Relaxed point defects in W2Se7In3 (P-6)

Each is one defect in a periodic cell, named by the atoms that it adds and removes. Nearby atoms may have rearranged, and its site needn't be the most stable one. Unless it was free, the lattice is the bulk crystal's, which may come from another functional.

One In vacancy (In17Se42W12, charge -1), relaxed in r2SCAN+rVV10:
71
Lattice="10.0821 5.8209 0 0 11.6418 0 0 0 15.7381" pbc="T T T"
W 1.704 2.926 0.008
W 3.372 5.828 0.007
W 6.722 5.832 0.004
W 1.696 8.736 0.007
W 5.063 8.747 0.009
W 8.418 8.727 -0.001
W 0.017 11.648 0.007
W 3.37 11.648 0.009
W 5.059 14.546 0.006
Se 0.027 1.949 1.646
Se 5.049 4.842 1.65
Se 1.683 4.873 1.645
Se 8.405 4.864 1.638
Se 0.008 7.77 1.647
Se 3.386 7.77 1.648
Se 8.407 10.667 1.634
Se 6.753 13.584 1.635
Se 6.739 7.769 1.654
Se 1.692 10.674 1.659
Se 5.058 10.687 1.656
Se 3.378 13.587 1.658
Se 5.604 13.636 4.977
Se 2.173 3.897 5.1
Se 5.633 6.039 5.075
Se 8.961 7.792 5.135
Se 9.025 11.615 5.08
Se 9.125 15.665 5.083
Se 2.293 7.872 5.153
Se 5.451 10.192 6.122
Se 2.686 11.74 6.129
In 4.531 3.915 6.229
In 7.82 13.646 6.208
In 7.844 5.841 6.468
In 1.161 5.891 6.473
In 1.04 2.069 6.62
In 4.475 7.8 6.618
In 1.127 9.691 6.647
In 7.98 9.73 6.602
In 4.315 11.41 8.361
In 4.409 3.906 9.003
In 7.891 13.528 8.982
In 1.093 5.773 9.276
In 7.817 5.784 9.269
In 1.002 1.919 9.372
In 4.387 7.602 9.372
In 1.007 9.538 9.398
In 7.879 9.614 9.354
Se 5.437 13.301 9.862
Se 5.441 9.795 10.286
Se 2.373 11.548 10.321
Se 2.289 3.839 10.585
Se 5.584 5.645 10.622
Se 8.904 11.681 10.583
Se 8.786 15.406 10.628
Se 2.175 7.65 10.774
Se 8.877 7.661 10.786
Se 0.036 1.948 14.106
Se 5.045 4.844 14.107
Se 1.689 4.867 14.099
Se 8.409 4.875 14.099
Se 0.017 7.771 14.09
Se 3.39 7.771 14.109
Se 6.731 7.769 14.092
Se 1.693 10.673 14.098
Se 5.046 10.683 14.094
Se 8.411 10.664 14.092
Se 3.376 13.585 14.096
Se 6.738 13.589 14.079
W 0.003 5.832 15.736
W 6.733 11.649 15.73
W 8.416 14.564 15.728

One In vacancy (In17Se42W12, charge -3), relaxed in r2SCAN+rVV10:
71
Lattice="10.0821 5.8209 0 0 11.6418 0 0 0 15.7381" pbc="T T T"
W 1.707 2.91 0.024
W 0.007 5.816 0.024
W 3.378 5.811 0.025
W 6.725 5.816 0.025
W 1.701 8.721 0.025
W 5.065 8.733 0.024
W 8.421 8.711 0.024
W 0.021 11.634 0.024
W 3.372 11.633 0.025
W 6.736 11.633 0.023
W 5.066 14.53 0.025
W 8.423 14.55 0.024
Se 0.035 1.933 1.666
Se 5.053 4.825 1.67
Se 1.691 4.854 1.669
Se 0.018 7.755 1.675
Se 3.393 7.754 1.666
Se 6.736 7.754 1.677
Se 8.412 10.65 1.667
Se 1.694 10.657 1.678
Se 5.054 10.672 1.677
Se 3.381 13.572 1.677
Se 6.757 13.57 1.67
Se 8.411 16.497 1.667
Se 5.596 13.66 4.946
Se 8.915 7.731 5.067
Se 2.216 7.756 5.073
Se 2.219 3.871 5.193
Se 5.572 5.857 5.165
Se 8.953 11.65 5.176
Se 8.959 15.507 5.169
Se 2.517 11.624 5.546
Se 5.425 9.988 5.58
In 1.058 1.887 6.484
In 4.53 3.761 6.475
In 1.122 5.849 6.492
In 7.821 5.814 6.479
In 4.438 7.803 6.496
In 1.132 9.688 6.497
In 7.818 9.656 6.484
In 7.655 13.563 6.464
In 4.566 11.889 7.936
In 1.056 1.897 9.263
In 4.529 3.773 9.29
In 1.123 5.843 9.265
In 7.817 5.818 9.279
In 4.437 7.792 9.257
In 1.127 9.681 9.256
In 7.822 9.654 9.261
In 7.666 13.568 9.291
Se 5.432 9.971 10.186
Se 2.5 11.626 10.217
Se 2.221 3.869 10.571
Se 5.57 5.854 10.606
Se 8.95 11.647 10.577
Se 8.955 15.511 10.593
Se 8.918 7.734 10.688
Se 2.216 7.752 10.682
Se 5.589 13.641 10.789
Se 0.035 1.933 14.12
Se 5.053 4.826 14.117
Se 1.692 4.854 14.118
Se 8.411 4.855 14.12
Se 0.019 7.755 14.112
Se 3.393 7.754 14.122
Se 6.736 7.753 14.11
Se 8.413 10.65 14.118
Se 1.696 10.657 14.11
Se 5.053 10.671 14.11
Se 3.381 13.572 14.11
Se 6.756 13.571 14.116

One In vacancy (In17Se42W12, charge -2, atomic moments summing to 0.7 μB), relaxed in r2SCAN+rVV10:
71
Lattice="10.0821 5.8209 0 0 11.6418 0 0 0 15.7381" pbc="T T T"
W 1.719 2.913 0.018
W 0.018 5.82 0.016
W 3.388 5.816 0.018
W 6.736 5.821 0.017
W 1.711 8.724 0.018
W 5.078 8.735 0.018
W 8.433 8.715 0.017
W 0.034 11.636 0.017
W 3.385 11.635 0.018
W 6.746 11.638 0.016
W 5.073 14.533 0.018
W 8.429 14.551 0.015
Se 0.046 1.936 1.659
Se 5.062 4.83 1.659
Se 1.701 4.859 1.66
Se 0.026 7.759 1.665
Se 3.403 7.758 1.658
Se 6.75 7.757 1.669
Se 1.708 10.66 1.67
Se 5.068 10.674 1.669
Se 8.423 10.654 1.657
Se 3.392 13.573 1.67
Se 6.76 13.575 1.668
Se 8.422 16.499 1.655
Se 5.592 5.878 5.109
Se 2.206 7.759 5.091
Se 8.905 7.753 5.085
Se 8.949 11.648 5.142
Se 8.963 15.554 5.111
Se 2.211 3.875 5.154
Se 5.513 13.488 5.3
Se 5.403 10.002 5.719
Se 2.515 11.64 5.707
In 1.031 1.955 6.509
In 4.495 3.879 6.46
In 1.105 5.832 6.493
In 7.816 5.824 6.484
In 4.422 7.756 6.51
In 1.088 9.66 6.519
In 7.845 9.686 6.509
In 7.785 13.605 6.459
In 4.468 11.726 7.96
In 4.484 3.888 9.246
In 7.804 13.599 9.243
In 1.027 1.945 9.276
In 1.1 5.816 9.286
In 7.819 5.823 9.293
In 4.415 7.734 9.272
In 1.078 9.641 9.278
In 7.84 9.676 9.277
Se 5.408 9.958 10.117
Se 2.481 11.625 10.13
Se 5.503 13.461 10.369
Se 2.229 3.864 10.61
Se 8.934 11.656 10.62
Se 5.588 5.842 10.656
Se 2.201 7.738 10.695
Se 8.904 7.746 10.705
Se 8.933 15.529 10.658
Se 0.047 1.936 14.114
Se 5.062 4.83 14.114
Se 1.702 4.858 14.112
Se 0.028 7.759 14.106
Se 3.404 7.758 14.116
Se 6.749 7.757 14.103
Se 1.709 10.66 14.104
Se 5.066 10.673 14.104
Se 8.424 10.653 14.113
Se 3.391 13.573 14.104
Se 6.758 13.575 14.102
Se 8.422 16.501 14.116

One W vacancy (In18Se42W11, charge +2, atomic moments summing to 1.5 μB), loosely relaxed in r2SCAN+rVV10:
71
Lattice="10.0821 5.8209 0 0 11.6418 0 0 0 15.7381" pbc="T T T"
W 1.72 2.998 0
W 6.72 5.791 0
W 8.435 8.652 -0.001
W 6.846 11.556 0.006
W 9.968 17.331 -0.001
Se 1.651 10.561 1.503
Se 5.022 10.661 1.469
Se 3.397 13.583 1.537
Se 0.085 1.852 1.617
Se 3.382 7.753 1.618
Se 6.733 13.523 1.639
Se 1.696 4.872 1.67
Se 5.044 4.851 1.67
Se 6.784 7.702 1.692
Se 8.456 10.565 1.673
Se 10.04 13.488 1.675
Se 8.35 16.414 1.671
Se 2.246 3.915 5.115
Se 5.601 5.894 5.141
Se 2.232 7.8 5.139
Se 8.946 7.819 5.147
Se 5.59 9.771 5.085
Se 2.221 11.68 5.104
Se 8.946 11.691 5.134
Se 5.585 13.635 5.14
Se 8.965 15.573 5.13
In 1.122 1.976 6.472
In 4.476 3.944 6.477
In 1.112 5.848 6.471
In 7.842 5.864 6.492
In 4.482 7.839 6.48
In 1.118 9.746 6.484
In 7.807 9.757 6.485
In 4.455 11.686 6.475
In 7.835 13.635 6.48
In 1.115 1.976 9.26
In 4.473 3.952 9.255
In 1.115 5.845 9.255
In 7.841 5.861 9.273
In 4.478 7.838 9.28
In 1.113 9.754 9.265
In 7.805 9.757 9.284
In 4.456 11.688 9.278
In 7.829 13.635 9.26
Se 2.244 3.911 10.616
Se 5.598 5.889 10.616
Se 2.22 7.799 10.602
Se 8.951 7.817 10.608
Se 2.219 11.691 10.641
Se 8.957 11.7 10.608
Se 5.58 13.647 10.6
Se 8.962 15.562 10.623
Se 5.583 9.771 10.678
Se 6.797 7.691 14.042
Se 10.034 13.487 14.043
Se 0.084 1.852 14.121
Se 5.049 4.849 14.065
Se 1.699 4.86 14.057
Se 3.385 7.745 14.098
Se 8.443 10.561 14.058
Se 6.73 13.513 14.097
Se 8.348 16.418 14.063
Se 1.631 10.559 14.201
Se 3.402 13.559 14.216
Se 5.011 10.629 14.256
W 5.11 2.963 15.734
W 0.002 5.755 15.729
W 3.377 5.794 15.732
W 1.588 8.565 15.723
W 5.171 8.616 15.724
W 8.406 14.488 15.733

One W vacancy (In18Se42W11, charge -2), relaxed in r2SCAN+rVV10:
71
Lattice="10.0821 5.8209 0 0 11.6418 0 0 0 15.7381" pbc="T T T"
W 5.054 2.938 0.019
W 1.798 3.057 0.015
W 6.708 5.833 0.003
W 3.348 5.88 0.004
W 8.454 8.686 0.002
W 10.073 11.634 0.003
W 8.351 14.535 0.004
W 10.01 17.299 0.006
Se 0.126 1.87 1.587
Se 5.025 4.888 1.643
Se 3.384 7.832 1.624
Se 1.565 10.604 1.637
Se 8.436 10.612 1.648
Se 5.037 10.683 1.556
Se 6.696 13.54 1.641
Se 10.04 13.565 1.647
Se 3.356 2.076 1.681
Se 8.315 4.814 1.666
Se 1.68 4.954 1.675
Se 6.776 7.75 1.66
Se 2.25 3.878 5.108
Se 5.616 5.83 5.139
Se 2.241 7.755 5.128
Se 8.959 7.76 5.125
Se 5.603 9.703 5.085
Se 2.24 11.642 5.105
Se 8.96 11.644 5.14
Se 5.601 13.581 5.133
Se 8.973 15.52 5.124
In 1.13 1.939 6.465
In 4.479 3.883 6.475
In 1.128 5.808 6.478
In 7.858 5.814 6.487
In 4.489 7.777 6.476
In 1.131 9.703 6.472
In 7.823 9.694 6.48
In 4.478 11.628 6.469
In 7.842 13.588 6.483
In 1.123 1.944 9.25
In 4.47 3.893 9.255
In 1.117 5.815 9.253
In 7.855 5.817 9.269
In 4.489 7.784 9.255
In 1.128 9.712 9.257
In 7.821 9.699 9.266
In 4.48 11.628 9.258
In 7.831 13.584 9.258
Se 2.239 3.879 10.616
Se 5.605 5.835 10.602
Se 2.237 7.76 10.598
Se 8.964 7.767 10.615
Se 8.959 11.649 10.605
Se 2.24 11.654 10.618
Se 5.584 13.59 10.601
Se 8.973 15.511 10.614
Se 5.599 9.707 10.654
Se 3.359 2.02 14.144
Se 8.317 4.813 14.078
Se 1.682 4.941 14.076
Se 5.022 4.872 14.111
Se 6.786 7.741 14.075
Se 3.383 7.821 14.107
Se 1.569 10.596 14.105
Se 5.11 10.644 14.085
Se 8.446 10.609 14.09
Se 6.687 13.548 14.11
Se 10.033 13.559 14.093
Se 0.133 1.87 14.167
W 1.636 8.69 15.732
W 5.131 8.746 15.727
W 6.755 11.578 15.731

One W vacancy (In18Se42W11, charge -4), relaxed in r2SCAN+rVV10:
71
Lattice="10.0821 5.8209 0 0 11.6418 0 0 0 15.7381" pbc="T T T"
W 1.762 3.037 0.015
W 5.042 2.977 0.024
W 3.356 5.884 0.004
W 10.066 11.635 0.003
W 8.356 14.527 0.004
W 10.006 17.337 0.01
Se 5.031 10.669 1.519
Se 0.107 1.882 1.603
Se 3.381 7.846 1.607
Se 1.576 10.597 1.623
Se 8.436 10.61 1.641
Se 6.687 13.538 1.634
Se 3.371 2.068 1.667
Se 8.327 4.813 1.663
Se 1.682 4.945 1.667
Se 5.031 4.91 1.651
Se 6.785 7.742 1.652
Se 10.021 13.549 1.667
Se 5.597 9.707 4.984
Se 2.253 3.856 5.102
Se 5.629 5.821 5.124
Se 2.212 7.745 5.086
Se 2.247 11.645 5.12
Se 8.968 11.655 5.127
Se 5.603 13.582 5.141
Se 8.968 15.54 5.12
Se 8.958 7.795 5.172
In 4.478 7.792 6.434
In 1.142 1.936 6.502
In 4.48 3.89 6.476
In 1.134 5.799 6.468
In 7.853 5.83 6.501
In 1.133 9.692 6.46
In 7.761 9.745 6.493
In 4.512 11.599 6.476
In 7.85 13.592 6.483
In 4.467 3.916 9.245
In 1.118 5.812 9.238
In 4.551 7.84 9.231
In 1.126 9.699 9.249
In 1.114 1.946 9.279
In 7.856 5.797 9.281
In 7.774 9.666 9.285
In 4.472 11.624 9.269
In 7.834 13.568 9.25
Se 2.244 3.886 10.626
Se 5.604 5.847 10.604
Se 2.272 7.751 10.562
Se 2.219 11.636 10.638
Se 8.96 11.626 10.596
Se 5.585 13.607 10.587
Se 8.983 15.487 10.623
Se 8.955 7.741 10.653
Se 5.59 9.747 10.763
Se 8.334 4.813 14.082
Se 1.684 4.932 14.088
Se 5.025 4.89 14.1
Se 6.797 7.731 14.068
Se 3.373 7.829 14.116
Se 5.124 10.63 14.072
Se 8.448 10.61 14.09
Se 10.014 13.545 14.075
Se 6.677 13.553 14.116
Se 0.124 1.875 14.151
Se 3.374 1.999 14.181
Se 1.608 10.591 14.155
W 6.713 5.832 15.736
W 1.582 8.676 15.734
W 5.149 8.711 15.717
W 8.463 8.68 15.734
W 6.781 11.591 15.725

One W vacancy (In18Se42W11, charge +1, atomic moments summing to 2.1 μB), relaxed in r2SCAN+rVV10:
71
Lattice="10.0821 5.8209 0 0 11.6418 0 0 0 15.7381" pbc="T T T"
W 1.736 2.966 0.003
W 0.001 5.74 -0.001
W 6.719 5.764 -0.001
W 8.445 8.627 0.001
W 6.808 11.518 0.001
W 5.073 14.547 0.006
W 9.991 17.3 0.002
Se 5.053 10.605 1.543
Se 0.09 1.827 1.615
Se 3.382 7.744 1.618
Se 1.637 10.561 1.551
Se 6.718 13.488 1.635
Se 3.378 13.582 1.601
Se 5.036 4.822 1.659
Se 1.69 4.855 1.669
Se 6.787 7.676 1.68
Se 8.448 10.543 1.667
Se 10.044 13.487 1.664
Se 8.344 16.395 1.666
Se 2.246 3.939 5.131
Se 5.596 5.905 5.134
Se 2.228 7.82 5.136
Se 8.95 7.836 5.132
Se 5.595 9.773 5.109
Se 2.227 11.71 5.106
Se 8.956 11.718 5.131
Se 5.584 13.656 5.135
Se 8.964 15.593 5.135
In 1.117 1.997 6.476
In 4.48 3.959 6.484
In 1.115 5.874 6.484
In 7.837 5.891 6.483
In 4.473 7.843 6.483
In 1.122 9.772 6.477
In 7.825 9.775 6.479
In 4.46 11.704 6.471
In 7.831 13.654 6.478
In 1.114 1.997 9.259
In 4.481 3.959 9.259
In 1.11 5.875 9.263
In 7.837 5.892 9.262
In 4.472 7.842 9.27
In 1.119 9.775 9.255
In 7.824 9.776 9.266
In 4.46 11.707 9.262
In 7.832 13.656 9.255
Se 2.244 3.937 10.609
Se 5.598 5.903 10.614
Se 2.222 7.826 10.606
Se 8.952 7.836 10.61
Se 5.593 9.779 10.633
Se 2.227 11.71 10.628
Se 8.951 11.722 10.612
Se 5.588 13.654 10.602
Se 8.964 15.59 10.605
Se 0.09 1.826 14.127
Se 1.691 4.847 14.069
Se 5.036 4.812 14.081
Se 3.389 7.738 14.108
Se 6.791 7.674 14.055
Se 8.447 10.541 14.07
Se 6.712 13.485 14.106
Se 10.036 13.48 14.065
Se 8.345 16.396 14.069
Se 1.624 10.546 14.158
Se 5.077 10.592 14.165
Se 3.374 13.539 14.186
W 3.368 5.785 15.736
W 1.609 8.591 15.725
W 5.163 8.638 15.736
W 8.389 14.471 15.736

One W vacancy (In18Se42W11, charge -1, atomic moments summing to 2.4 μB), relaxed in r2SCAN+rVV10:
71
Lattice="10.0821 5.8209 0 0 11.6418 0 0 0 15.7381" pbc="T T T"
W 1.765 3.011 0.005
W 5.042 2.99 0.009
W 6.709 5.846 0.003
W 3.353 5.862 0.004
W 1.592 8.67 0.002
W 5.128 8.687 0.002
W 8.444 8.686 0.003
W 6.804 11.589 0.002
W 10.051 11.617 0.002
W 8.365 14.53 0.004
W 10.033 17.337 0
Se 5.021 10.688 1.536
Se 0.106 1.878 1.601
Se 3.395 2.041 1.64
Se 3.371 7.81 1.627
Se 1.593 10.573 1.626
Se 6.695 13.551 1.632
Se 8.341 4.824 1.654
Se 1.676 4.916 1.659
Se 5.032 4.907 1.655
Se 6.778 7.752 1.678
Se 8.428 10.598 1.668
Se 10.019 13.536 1.662
Se 2.249 3.88 5.117
Se 5.617 5.839 5.141
Se 2.239 7.759 5.126
Se 8.96 7.766 5.128
Se 5.606 9.709 5.099
Se 2.244 11.646 5.107
Se 8.962 11.653 5.136
Se 5.603 13.588 5.133
Se 8.973 15.521 5.121
In 1.13 1.938 6.469
In 4.483 3.889 6.473
In 1.126 5.813 6.475
In 7.861 5.816 6.483
In 4.484 7.781 6.475
In 1.129 9.708 6.47
In 7.832 9.703 6.476
In 4.478 11.639 6.472
In 7.843 13.593 6.483
In 1.13 1.943 9.253
In 4.476 3.894 9.253
In 1.126 5.815 9.251
In 7.854 5.822 9.262
In 4.483 7.783 9.259
In 1.131 9.718 9.255
In 7.829 9.705 9.262
In 4.476 11.641 9.26
In 7.833 13.59 9.258
Se 2.246 3.881 10.613
Se 5.607 5.839 10.598
Se 2.234 7.764 10.6
Se 8.967 7.772 10.606
Se 5.6 9.713 10.636
Se 2.243 11.656 10.623
Se 8.966 11.652 10.598
Se 5.588 13.594 10.602
Se 8.975 15.52 10.608
Se 0.106 1.88 14.142
Se 3.395 2.02 14.131
Se 8.339 4.823 14.089
Se 1.676 4.912 14.086
Se 5.031 4.903 14.092
Se 3.372 7.808 14.116
Se 6.779 7.751 14.066
Se 1.597 10.574 14.119
Se 8.43 10.598 14.075
Se 10.018 13.535 14.081
Se 6.692 13.552 14.116
Se 5.042 10.677 14.187

One W vacancy (In18Se42W11, charge -3, atomic moments summing to 0.9 μB), relaxed in r2SCAN+rVV10:
71
Lattice="10.0821 5.8209 0 0 11.6418 0 0 0 15.7381" pbc="T T T"
W 1.781 3.047 0.016
W 5.052 2.96 0.019
W 6.708 5.833 -0.001
W 3.351 5.879 0.003
W 1.589 8.68 0.005
W 10.069 11.628 0.001
W 8.351 14.526 0.003
W 10.006 17.32 0.01
Se 5.015 10.684 1.496
Se 0.115 1.878 1.595
Se 5.028 4.899 1.648
Se 3.389 7.844 1.61
Se 1.558 10.587 1.646
Se 8.427 10.611 1.636
Se 6.69 13.534 1.636
Se 3.367 2.068 1.674
Se 8.318 4.81 1.662
Se 1.68 4.95 1.671
Se 6.783 7.745 1.657
Se 10.018 13.544 1.662
Se 2.249 3.865 5.091
Se 5.623 5.829 5.127
Se 2.235 7.754 5.109
Se 8.953 7.772 5.145
Se 5.602 9.71 5.076
Se 2.242 11.646 5.112
Se 8.954 11.635 5.14
Se 5.602 13.57 5.141
Se 8.968 15.519 5.116
In 1.131 1.943 6.479
In 4.476 3.886 6.46
In 1.132 5.801 6.465
In 7.858 5.813 6.489
In 4.484 7.774 6.465
In 1.128 9.699 6.461
In 7.807 9.703 6.505
In 4.477 11.621 6.491
In 7.848 13.586 6.485
In 4.467 3.906 9.239
In 1.122 5.824 9.238
In 1.127 9.71 9.249
In 1.13 1.949 9.262
In 7.856 5.811 9.272
In 4.517 7.829 9.251
In 7.796 9.699 9.297
In 4.484 11.614 9.287
In 7.835 13.587 9.26
Se 2.245 3.892 10.616
Se 5.601 5.846 10.589
Se 2.252 7.764 10.582
Se 8.968 7.759 10.621
Se 2.229 11.648 10.632
Se 8.968 11.653 10.606
Se 5.582 13.607 10.594
Se 8.98 15.512 10.62
Se 5.599 9.725 10.748
Se 5.132 10.624 14.047
Se 8.327 4.81 14.082
Se 1.686 4.933 14.079
Se 5.022 4.883 14.101
Se 6.799 7.728 14.062
Se 3.375 7.832 14.119
Se 1.596 10.595 14.147
Se 8.449 10.606 14.085
Se 10.021 13.547 14.081
Se 6.684 13.556 14.103
Se 0.129 1.873 14.159
Se 3.372 1.997 14.174
W 5.158 8.725 15.714
W 8.456 8.679 15.733
W 6.772 11.596 15.714

One Se vacancy (In18Se41W12, charge -4), relaxed in r2SCAN+rVV10:
71
Lattice="10.0821 5.8209 0 0 11.6418 0 0 0 15.7381" pbc="T T T"
W 3.315 5.826 0.002
W 6.695 5.81 0.035
W 10.08 5.864 0.023
W 1.694 8.746 0.041
W 8.408 8.708 0.007
W 5.041 8.762 0.028
W 10.08 11.655 0.006
W 8.392 14.564 0.043
Se 0.122 1.983 1.618
Se 4.962 4.679 1.596
Se 1.692 4.787 1.615
Se 8.401 10.654 1.631
Se 1.78 10.788 1.622
Se 8.398 4.88 1.673
Se 0.005 7.771 1.682
Se 3.377 7.76 1.671
Se 6.712 7.761 1.671
Se 5.055 10.769 1.662
Se 6.69 13.531 1.687
Se 8.622 7.849 4.823
Se 2.202 3.983 5.048
Se 5.46 5.901 5.135
Se 8.858 11.679 5.11
Se 2.096 7.899 5.187
Se 5.181 9.927 5.154
Se 5.439 13.609 5.228
Se 8.872 15.52 5.164
Se 1.871 11.934 5.265
In 7.529 9.727 6.319
In 1.037 5.851 6.441
In 7.765 5.936 6.36
In 4.336 3.957 6.519
In 4.362 7.856 6.499
In 7.721 13.581 6.483
In 0.61 2.399 6.597
In 1.014 9.863 6.56
In 4.074 11.869 6.7
In 8.215 9.462 9.03
In 1.767 1.717 9.153
In 1.253 5.71 9.205
In 8.009 5.806 9.151
In 7.898 13.493 9.234
In 4.546 3.835 9.282
In 4.613 7.711 9.278
In 1.258 9.699 9.345
In 4.666 11.379 9.397
Se 9.364 7.58 10.458
Se 9.053 11.526 10.485
Se 5.79 5.764 10.566
Se 2.341 7.672 10.589
Se 6.006 9.463 10.61
Se 5.674 13.511 10.599
Se 9.013 15.455 10.554
Se 2.362 3.888 10.695
Se 2.501 11.381 10.896
Se 3.319 1.97 13.953
Se 1.655 4.922 14.056
Se 8.386 4.868 14.143
Se 6.697 7.746 14.125
Se -0.001 7.801 14.131
Se 3.369 7.788 14.13
Se 10.06 7.755 14.067
Se 5.03 10.686 14.087
Se 8.412 10.652 14.102
Se 6.752 13.597 14.089
Se 5.02 4.763 14.156
Se 1.72 10.706 14.168
W 1.687 2.944 15.595
W 6.734 11.649 15.721
W 3.501 11.824 15.716
W 4.988 14.295 15.714

One Se vacancy (In18Se41W12, charge -3, atomic moments summing to 0.9 μB), relaxed in r2SCAN+rVV10:
71
Lattice="10.0821 5.8209 0 0 11.6418 0 0 0 15.7381" pbc="T T T"
W 0.02 0.029 0.026
W 3.348 5.803 0.007
W 6.699 5.817 0.034
W 1.69 8.741 0.042
W 8.408 8.717 0.011
W 5.037 8.76 0.023
W 10.074 11.652 0.011
W 8.392 14.568 0.039
Se 0.105 1.972 1.629
Se 4.981 4.715 1.623
Se 1.693 4.797 1.62
Se 8.386 10.664 1.636
Se 1.763 10.765 1.64
Se 5.021 10.772 1.644
Se 8.404 4.881 1.673
Se 3.378 7.75 1.667
Se 6.713 7.77 1.67
Se 6.659 13.556 1.655
Se 10.081 13.588 1.682
Se 8.62 7.846 4.818
Se 2.208 3.977 5.044
Se 5.465 5.896 5.139
Se 5.196 9.925 5.148
Se 8.866 11.67 5.117
Se 2.104 7.892 5.185
Se 1.881 11.924 5.246
Se 5.456 13.604 5.225
Se 8.876 15.521 5.165
In 7.539 9.721 6.325
In 1.048 5.843 6.444
In 7.77 5.934 6.364
In 4.344 3.947 6.517
In 4.371 7.857 6.496
In 7.732 13.578 6.488
In 0.62 2.38 6.581
In 1.023 9.861 6.554
In 4.081 11.865 6.691
In 8.204 9.47 9.041
In 1.76 1.717 9.147
In 1.254 5.708 9.21
In 8.018 5.803 9.153
In 7.897 13.494 9.241
In 4.55 3.832 9.282
In 4.607 7.716 9.276
In 1.257 9.705 9.342
In 4.673 11.384 9.391
Se 9.364 7.586 10.459
Se 9.057 11.532 10.493
Se 5.792 5.768 10.558
Se 2.335 7.676 10.588
Se 5.998 9.465 10.619
Se 5.672 13.512 10.607
Se 9.018 15.453 10.561
Se 2.365 3.881 10.694
Se 2.509 11.386 10.892
Se 3.333 1.961 13.97
Se 5.035 4.8 14.123
Se 1.662 4.899 14.069
Se 8.395 4.871 14.144
Se 3.368 7.774 14.134
Se 6.704 7.753 14.122
Se 10.072 7.755 14.074
Se 1.703 10.684 14.144
Se 5.012 10.69 14.083
Se 8.403 10.658 14.104
Se 6.733 13.608 14.097
Se 10.08 13.613 14.129
W 1.702 2.921 15.634
W 6.709 11.653 15.721
W 3.426 11.785 15.702
W 4.969 14.407 15.7

One interstitial In atom (In19Se42W12, charge +1), relaxed in r2SCAN+rVV10:
73
Lattice="10.0821 5.8209 0 0 11.6418 0 0 0 15.7381" pbc="T T T"
Se 0.014 1.969 1.5
Se 5.033 4.837 1.539
Se 8.361 4.839 1.494
Se 1.678 4.858 1.539
Se 0.001 7.744 1.545
Se 3.374 7.752 1.54
Se 6.712 7.76 1.548
Se 1.709 10.634 1.499
Se 5.034 10.682 1.541
Se 8.393 10.652 1.544
Se 3.373 13.583 1.546
Se 6.739 13.578 1.542
In 0.003 11.629 3.63
Se 2.228 7.784 5.148
Se 2.236 3.86 5.156
Se 5.628 5.823 5.152
Se 5.627 9.73 5.19
Se 8.933 11.661 5.196
Se 5.619 13.56 5.197
Se 8.92 7.835 5.372
Se 2.321 11.651 5.373
Se 8.935 15.467 5.37
In 4.486 3.878 6.499
In 1.119 5.821 6.492
In 4.486 7.769 6.484
In 1.148 1.999 6.643
In 7.775 5.825 6.644
In 1.164 9.645 6.642
In 7.793 9.82 6.664
In 4.609 11.646 6.663
In 7.778 13.487 6.672
In 4.481 3.887 9.281
In 1.124 5.824 9.274
In 4.484 7.772 9.267
In 1.12 1.951 9.394
In 7.829 5.812 9.395
In 1.128 9.69 9.392
In 7.848 9.722 9.423
In 4.503 11.648 9.422
In 7.814 13.549 9.433
Se 2.259 3.91 10.658
Se 5.563 5.839 10.656
Se 2.263 7.731 10.655
Se 8.954 7.753 10.72
Se 5.59 9.665 10.715
Se 2.24 11.649 10.71
Se 9.027 11.649 10.731
Se 5.558 13.635 10.735
Se 8.966 15.51 10.706
Se 0.02 1.944 13.998
Se 5.026 4.829 13.99
Se 1.673 4.865 13.993
Se 8.385 4.859 13.995
Se 0.003 7.74 13.975
Se 3.384 7.753 13.992
Se 6.71 7.764 13.975
Se 1.679 10.644 13.995
Se 5.04 10.684 13.997
Se 8.387 10.653 13.996
Se 3.373 13.585 13.976
Se 6.74 13.571 13.995
W 1.711 2.923 15.625
W 3.361 5.816 15.636
W 6.688 5.834 15.621
W 1.683 8.691 15.623
W 5.044 8.738 15.638
W 8.383 8.723 15.625
W 0.001 11.636 15.617
W 6.722 11.638 15.643
W 10.068 11.632 15.636
W 3.367 11.655 15.621
W 5.051 14.54 15.635
W 8.414 14.533 15.622

One interstitial In atom (In19Se42W12, charge +3), relaxed in r2SCAN+rVV10:
73
Lattice="10.0821 5.8209 0 0 11.6418 0 0 0 15.7381" pbc="T T T"
Se 0.031 1.951 1.531
Se 5.04 4.84 1.483
Se 1.667 4.871 1.533
Se 8.392 4.869 1.488
Se 0.012 7.767 1.546
Se 3.376 7.78 1.529
Se 6.727 7.768 1.539
Se 8.41 10.649 1.534
Se 1.697 10.665 1.53
Se 5.04 10.679 1.525
Se 3.368 13.582 1.537
Se 6.745 13.597 1.49
In 6.715 3.911 3.606
Se 2.208 7.749 5.03
Se 2.278 3.877 5.094
Se 8.943 7.72 5.091
Se 5.597 9.703 5.06
Se 2.234 11.642 5.075
Se 8.923 11.667 5.095
Se 5.598 13.634 5.249
Se 5.653 5.778 5.326
Se 8.912 15.514 5.289
In 1.113 1.944 6.44
In 1.102 5.808 6.425
In 4.391 7.856 6.448
In 7.838 9.684 6.438
In 1.232 9.684 6.486
In 4.427 11.553 6.486
In 7.863 13.48 6.64
In 4.364 3.868 6.661
In 7.933 5.909 6.679
In 1.086 1.947 9.228
In 1.109 5.802 9.214
In 4.468 7.757 9.247
In 7.851 9.687 9.227
In 1.11 9.683 9.279
In 4.479 11.648 9.281
In 4.452 3.869 9.413
In 7.858 5.812 9.427
In 7.823 13.553 9.398
Se 2.174 3.87 10.628
Se 2.23 7.73 10.581
Se 8.966 7.798 10.649
Se 5.607 9.689 10.572
Se 8.987 11.596 10.619
Se 2.222 11.656 10.571
Se 5.572 5.864 10.653
Se 5.567 13.549 10.692
Se 8.999 15.487 10.679
Se 0.032 1.949 13.991
Se 3.364 1.942 13.97
Se 5.024 4.848 13.979
Se 1.668 4.875 13.99
Se 8.412 4.879 13.985
Se 0.014 7.763 13.971
Se 3.376 7.774 13.983
Se 6.73 7.773 13.968
Se 1.687 10.666 13.982
Se 5.046 10.685 13.985
Se 8.403 10.651 13.988
Se 6.752 13.574 13.984
W 1.698 2.924 15.63
W 3.338 5.844 15.625
W 6.712 5.842 15.607
W 1.682 8.727 15.629
W 5.057 8.744 15.625
W 8.41 8.717 15.63
W 6.737 11.616 15.626
W 0.038 11.66 15.625
W 3.358 11.652 15.625
W 10.071 11.661 15.631
W 5.044 14.542 15.608
W 8.426 14.563 15.614
